Relaxed crystal structures

CuZn2AlS4 (I-42m), relaxed in B3LYP:
{"group": "I-42m", "cell": {"a": 5.461, "c": 10.775}, "sites": [["Cu", "2a", 0, 0, 0], ["Zn", "4d", 0, 0.5, 0.25], ["Al", "2b", 0, 0, 0.5], ["S", "8i", 0.2417, 0.2417, 0.3786]]}

Cu8Zn16Al7BS32 (I-42m), relaxed in B3LYP:
{"group": "I-42m", "cell": {"a": 10.883, "c": 21.375}, "sites": [["Cu", "4d", 0, 0.5, 0.25], ["Cu", "4e", 0, 0, 0.2494], ["Cu", "8i", 0.2438, 0.2438, 0.5004], ["Zn", "16j", 0.001, 0.2508, 0.1249], ["Zn", "16j", 0.0017, 0.244, 0.3781], ["Al", "2a", 0, 0, 0], ["Al", "4c", 0, 0.5, 0], ["Al", "8i", 0.2488, 0.2488, 0.7494], ["B", "2b", 0, 0, 0.5], ["S", "8i", 0.1062, 0.1062, 0.5533], ["S", "8i", 0.1228, 0.1228, 0.06], ["S", "8i", 0.1292, 0.1292, 0.31], ["S", "8i", 0.1288, 0.1288, 0.8113], ["S", "16j", 0.1212, 0.3787, 0.4397], ["S", "16j", 0.1266, 0.3674, 0.6877]]}

Cu8Zn16Al8TeS31 (Cm), relaxed in B3LYP:
{"group": "Cm", "cell": {"a": 15.512, "b": 15.509, "c": 13.309, "beta": 125.55}, "sites": [["Cu", "2a", 0, 0, 0], ["Cu", "2a", 0.003, 0, 0.5025], ["Cu", "2a", 0.4919, 0, 0.5142], ["Cu", "2a", 0.5001, 0, 0.0007], ["Cu", "4b", 0.2503, 0.2499, 0.5006], ["Cu", "4b", 0.2497, 0.2522, 0.9987], ["Zn", "4b", 0.004, 0.1258, 0.7534], ["Zn", "4b", 0.2495, 0.1254, 0.25], ["Zn", "4b", 0.2504, 0.3747, 0.2506], ["Zn", "4b", 0.2512, 0.1252, 0.7516], ["Zn", "4b", 0.2508, 0.3752, 0.7505], ["Zn", "4b", 0.4937, 0.1354, 0.2393], ["Zn", "4b", 0.4996, 0.1253, 0.7519], ["Zn", "4b", 0.4996, 0.377, 0.2501], ["Al", "2a", 0.2488, 0, 0.5013], ["Al", "2a", 0.2499, 0, 0.0002], ["Al", "2a", 0.7496, 0, 0.9997], ["Al", "2a", 0.7655, 0, 0.5106], ["Al", "4b", 0.0004, 0.2492, 0.5009], ["Al", "4b", 0.0005, 0.2485, 0.9992], ["Te", "2a", 0.5622, 0, 0.3793], ["S", "2a", 0.0684, 0, 0.3797], ["S", "2a", 0.0693, 0, 0.8793], ["S", "2a", 0.3061, 0, 0.3782], ["S", "2a", 0.3108, 0, 0.8799], ["S", "2a", 0.5687, 0, 0.8794], ["S", "2a", 0.81, 0, 0.8786], ["S", "2a", 0.815, 0, 0.3796], ["S", "4b", 0.0604, 0.1286, 0.1216], ["S", "4b", 0.0604, 0.2464, 0.3794], ["S", "4b", 0.0611, 0.2503, 0.8795], ["S", "4b", 0.0609, 0.3689, 0.119], ["S", "4b", 0.0625, 0.129, 0.6231], ["S", "4b", 0.0615, 0.3686, 0.6254], ["S", "4b", 0.3059, 0.1227, 0.1172], ["S", "4b", 0.3109, 0.1206, 0.6224], ["S", "4b", 0.3107, 0.3798, 0.1215], ["S", "4b", 0.3163, 0.3776, 0.6261], ["S", "4b", 0.3192, 0.25, 0.3794], ["S", "4b", 0.3195, 0.2505, 0.879]]}

Cu8Zn16InAl7S32 (I-42m), relaxed in B3LYP:
{"group": "I-42m", "cell": {"a": 10.947, "c": 21.657}, "sites": [["Cu", "4d", 0, 0.5, 0.25], ["Cu", "4e", 0, 0, 0.2497], ["Cu", "8i", 0.2468, 0.2468, 0.4996], ["Zn", "16j", 0.0005, 0.2494, 0.3749], ["Zn", "16j", 0.0007, 0.2533, 0.1267], ["In", "2a", 0, 0, 0], ["Al", "2b", 0, 0, 0.5], ["Al", "4c", 0, 0.5, 0], ["Al", "8i", 0.2494, 0.2494, 0.7503], ["S", "8i", 0.1197, 0.1197, 0.561], ["S", "8i", 0.1293, 0.1293, 0.3104], ["S", "8i", 0.1292, 0.1292, 0.811], ["S", "8i", 0.1311, 0.1311, 0.0655], ["S", "16j", 0.1206, 0.3793, 0.4391], ["S", "16j", 0.1271, 0.3694, 0.6903]]}

Cu8Zn16GaAl7S32 (I-42m), relaxed in B3LYP:
{"group": "I-42m", "cell": {"a": 10.925, "c": 21.566}, "sites": [["Cu", "4d", 0, 0.5, 0.25], ["Cu", "4e", 0, 0, 0.25], ["Cu", "8i", 0.2496, 0.2496, 0.4999], ["Zn", "16j", 0.0001, 0.2504, 0.1252], ["Zn", "16j", 0.0001, 0.2499, 0.625], ["Ga", "2a", 0, 0, 0], ["Al", "2b", 0, 0, 0.5], ["Al", "4c", 0, 0.5, 0], ["Al", "8i", 0.25, 0.25, 0.25], ["S", "8i", 0.1207, 0.1207, 0.4393], ["S", "8i", 0.1228, 0.1228, 0.9385], ["S", "8i", 0.1292, 0.1292, 0.1893], ["S", "8i", 0.1292, 0.1292, 0.6894], ["S", "16j", 0.1208, 0.3791, 0.5607], ["S", "16j", 0.1289, 0.3707, 0.3106]]}

Cu8CdZn15Al8S32 (I-4), relaxed in B3LYP:
{"group": "I-4", "cell": {"a": 10.95, "c": 21.618}, "sites": [["Cu", "8g", 0.0008, 0.2496, 0.3749], ["Cu", "8g", 0.0013, 0.2526, 0.8736], ["Cd", "2a", 0, 0, 0], ["Zn", "2b", 0, 0, 0.5], ["Zn", "2c", 0, 0.5, 0.25], ["Zn", "2d", 0, 0.5, 0.75], ["Zn", "4e", 0, 0, 0.2496], ["Zn", "4f", 0, 0.5, 0.5001], ["Zn", "8g", 0.2474, 0.7521, 0.5], ["Zn", "8g", 0.2496, 0.7502, 0.2499], ["Al", "8g", 0.0003, 0.7504, 0.6253], ["Al", "8g", 0.0011, 0.253, 0.1261], ["S", "8g", 0.1195, 0.128, 0.5647], ["S", "8g", 0.1196, 0.3699, 0.6863], ["S", "8g", 0.1201, 0.87, 0.1854], ["S", "8g", 0.1205, 0.6293, 0.0642], ["S", "8g", 0.1206, 0.6297, 0.5645], ["S", "8g", 0.1208, 0.8708, 0.686], ["S", "8g", 0.1218, 0.373, 0.1864], ["S", "8g", 0.129, 0.1367, 0.0684]]}

NaCu7Zn16Al8S32 (I-42m), relaxed in B3LYP:
{"group": "I-42m", "cell": {"a": 10.985, "c": 21.548}, "sites": [["Na", "2a", 0, 0, 0], ["Cu", "2b", 0, 0, 0.5], ["Cu", "4c", 0, 0.5, 0], ["Cu", "8i", 0.2493, 0.2493, 0.2499], ["Zn", "16j", 0.0004, 0.2491, 0.6255], ["Zn", "16j", 0.0001, 0.2536, 0.1259], ["Al", "4d", 0, 0.5, 0.25], ["Al", "4e", 0, 0, 0.2492], ["Al", "8i", 0.2456, 0.2456, 0.4994], ["S", "8i", 0.1207, 0.1207, 0.1885], ["S", "8i", 0.1207, 0.1207, 0.6902], ["S", "8i", 0.1258, 0.1258, 0.4387], ["S", "8i", 0.1409, 0.1409, 0.9342], ["S", "16j", 0.1191, 0.3784, 0.3101], ["S", "16j", 0.1287, 0.3696, 0.5606]]}

Cu8Zn15BeAl8S32 (I-4), relaxed in B3LYP:
{"group": "I-4", "cell": {"a": 10.881, "c": 21.485}, "sites": [["Cu", "8g", 0.0011, 0.2493, 0.1251], ["Cu", "8g", 0.0014, 0.2536, 0.6269], ["Zn", "2a", 0, 0, 0], ["Zn", "2b", 0, 0, 0.5], ["Zn", "2c", 0, 0.5, 0.25], ["Zn", "4e", 0, 0, 0.2498], ["Zn", "4f", 0, 0.5, 0.0005], ["Zn", "8g", 0.2463, 0.2533, 0.75], ["Zn", "8g", 0.2494, 0.2506, 0.5002], ["Be", "2d", 0, 0.5, 0.75], ["Al", "8g", 0.0014, 0.2542, 0.8735], ["Al", "8g", 0.0006, 0.7506, 0.3746], ["S", "8g", 0.1103, 0.6195, 0.8092], ["S", "8g", 0.1194, 0.8681, 0.9347], ["S", "8g", 0.1212, 0.1284, 0.3141], ["S", "8g", 0.1212, 0.1292, 0.8144], ["S", "8g", 0.1209, 0.371, 0.4351], ["S", "8g", 0.1218, 0.3718, 0.9361], ["S", "8g", 0.1228, 0.6308, 0.3138], ["S", "8g", 0.1226, 0.8721, 0.4349]]}

Cu8MgZn15Al8S32 (I-4), relaxed in B3LYP:
{"group": "I-4", "cell": {"a": 10.935, "c": 21.579}, "sites": [["Cu", "8g", 0.0004, 0.2495, 0.3749], ["Cu", "8g", 0.0006, 0.2504, 0.8747], ["Mg", "2a", 0, 0, 0], ["Zn", "2b", 0, 0, 0.5], ["Zn", "2c", 0, 0.5, 0.25], ["Zn", "2d", 0, 0.5, 0.75], ["Zn", "4e", 0, 0, 0.2498], ["Zn", "4f", 0, 0.5, 0.5], ["Zn", "8g", 0.2487, 0.7512, 0.4999], ["Zn", "8g", 0.2498, 0.2499, 0.75], ["Al", "8g", 0, 0.75, 0.6252], ["Al", "8g", 0.0009, 0.2518, 0.1255], ["S", "8g", 0.1201, 0.1286, 0.5645], ["S", "8g", 0.1203, 0.8703, 0.1855], ["S", "8g", 0.1206, 0.3707, 0.6859], ["S", "8g", 0.1215, 0.3721, 0.1861], ["S", "8g", 0.1209, 0.629, 0.0643], ["S", "8g", 0.1207, 0.6294, 0.5644], ["S", "8g", 0.1207, 0.8707, 0.6859], ["S", "8g", 0.1235, 0.1329, 0.0658]]}

LiCu7Zn16Al8S32 (I-42m), relaxed in B3LYP:
{"group": "I-42m", "cell": {"a": 10.935, "c": 21.542}, "sites": [["Li", "2a", 0, 0, 0], ["Cu", "2b", 0, 0, 0.5], ["Cu", "4c", 0, 0.5, 0], ["Cu", "8i", 0.2498, 0.2498, 0.25], ["Zn", "16j", 0.0001, 0.2498, 0.6252], ["Zn", "16j", 0.0002, 0.2507, 0.875], ["Al", "4d", 0, 0.5, 0.25], ["Al", "4e", 0, 0, 0.2497], ["Al", "8i", 0.2489, 0.2489, 0.4998], ["S", "8i", 0.1208, 0.1208, 0.189], ["S", "8i", 0.1208, 0.1208, 0.6896], ["S", "8i", 0.1284, 0.1284, 0.4392], ["S", "8i", 0.1314, 0.1314, 0.9387], ["S", "16j", 0.1206, 0.3791, 0.3106], ["S", "16j", 0.1289, 0.3704, 0.5607]]}
